Relaxed structures: Fm-3m CrN(100) on P42/mnm TiO2(100)

3 cells of CrN(100) on 4 of TiO2(100), with [01-1] along [001]; the film is strained by +2.6% and +2.5% in the plane and −2.8% along its normal. The learned potential PET-MAD placed the film on the substrate, for up to three pairs of terminations. DFT then relaxed up to 6 Å on each side of the interface, with the rest of the substrate held and the rest of the film rigid, and the same atoms of each slab alone.

The strained slab of Fm-3m CrN(100) alone (66 Cr and 66 N atoms), relaxed in r2SCAN+rVV10:
132
Lattice="5.9148 0 0 0 9.175 0 0 0 33.6" pbc="T T F"
N 2.944 0.9 6.64
N 5.901 0.899 6.64
N 2.944 3.958 6.64
N 5.901 3.958 6.64
N 2.944 7.016 6.64
N 5.901 7.016 6.64
Cr 1.517 2.429 6.69
Cr 4.474 2.429 6.69
Cr 1.517 5.487 6.69
Cr 4.474 5.487 6.69
Cr 1.517 8.545 6.69
Cr 4.474 8.545 6.69
N 1.353 2.429 8.644
N 4.31 2.429 8.644
N 1.353 5.487 8.644
N 4.31 5.487 8.644
N 1.353 8.545 8.644
N 4.31 8.545 8.644
Cr 2.883 0.899 8.668
Cr 5.84 0.899 8.668
Cr 2.883 3.958 8.668
Cr 5.84 3.958 8.668
Cr 2.883 7.016 8.668
Cr 5.84 7.016 8.668
N 2.75 0.899 10.732
N 5.708 0.899 10.732
Cr 1.278 2.428 10.732
Cr 4.235 2.428 10.732
N 2.75 3.958 10.732
N 5.708 3.958 10.732
Cr 1.278 5.487 10.732
Cr 4.235 5.487 10.732
N 2.75 7.016 10.732
N 5.708 7.016 10.732
Cr 1.278 8.545 10.732
Cr 4.235 8.545 10.732
Cr 2.652 0.899 12.77
Cr 5.61 0.899 12.77
N 1.173 2.428 12.77
N 4.131 2.428 12.77
Cr 2.652 3.957 12.77
Cr 5.61 3.957 12.77
N 1.173 5.487 12.77
N 4.131 5.487 12.77
Cr 2.652 7.016 12.77
Cr 5.61 7.016 12.77
N 1.173 8.545 12.77
N 4.131 8.545 12.77
N 2.545 0.899 14.785
N 5.502 0.899 14.785
Cr 1.066 2.428 14.785
Cr 4.024 2.428 14.785
N 2.545 3.957 14.785
N 5.502 3.957 14.785
Cr 1.066 5.487 14.785
Cr 4.024 5.487 14.785
N 2.545 7.016 14.785
N 5.502 7.016 14.785
Cr 1.066 8.545 14.785
Cr 4.024 8.545 14.785
Cr 2.438 0.899 16.8
Cr 5.395 0.899 16.8
N 0.959 2.428 16.8
N 3.917 2.428 16.8
Cr 2.438 3.957 16.8
Cr 5.395 3.957 16.8
N 0.959 5.487 16.8
N 3.917 5.487 16.8
Cr 2.438 7.016 16.8
Cr 5.395 7.016 16.8
N 0.959 8.545 16.8
N 3.917 8.545 16.8
N 2.331 0.899 18.815
N 5.288 0.899 18.815
Cr 0.852 2.428 18.815
Cr 3.809 2.428 18.815
N 2.331 3.957 18.815
N 5.288 3.957 18.815
Cr 0.852 5.487 18.815
Cr 3.809 5.487 18.815
N 2.331 7.016 18.815
N 5.288 7.016 18.815
Cr 0.852 8.545 18.815
Cr 3.809 8.545 18.815
Cr 2.224 0.899 20.83
Cr 5.181 0.899 20.83
N 0.745 2.428 20.83
N 3.702 2.428 20.83
Cr 2.224 3.957 20.83
Cr 5.181 3.957 20.83
N 0.745 5.487 20.83
N 3.702 5.487 20.83
Cr 2.224 7.016 20.83
Cr 5.181 7.016 20.83
N 0.745 8.545 20.83
N 3.702 8.545 20.83
N 2.117 0.899 22.845
N 5.074 0.899 22.845
Cr 0.638 2.428 22.845
Cr 3.595 2.428 22.845
N 2.117 3.957 22.845
N 5.074 3.957 22.845
Cr 0.638 5.487 22.845
Cr 3.595 5.487 22.845
N 2.117 7.016 22.845
N 5.074 7.016 22.845
Cr 0.638 8.545 22.845
Cr 3.595 8.545 22.845
Cr 2.01 0.899 24.86
Cr 4.967 0.899 24.86
N 0.531 2.428 24.86
N 3.488 2.428 24.86
Cr 2.01 3.957 24.86
Cr 4.967 3.957 24.86
N 0.531 5.487 24.86
N 3.488 5.487 24.86
Cr 2.01 7.016 24.86
Cr 4.967 7.016 24.86
N 0.531 8.545 24.86
N 3.488 8.545 24.86
N 1.902 0.899 26.875
N 4.86 0.899 26.875
Cr 0.424 2.428 26.875
Cr 3.381 2.428 26.875
N 1.902 3.957 26.875
N 4.86 3.957 26.875
Cr 0.424 5.487 26.875
Cr 3.381 5.487 26.875
N 1.902 7.016 26.875
N 4.86 7.016 26.875
Cr 0.424 8.545 26.875
Cr 3.381 8.545 26.875
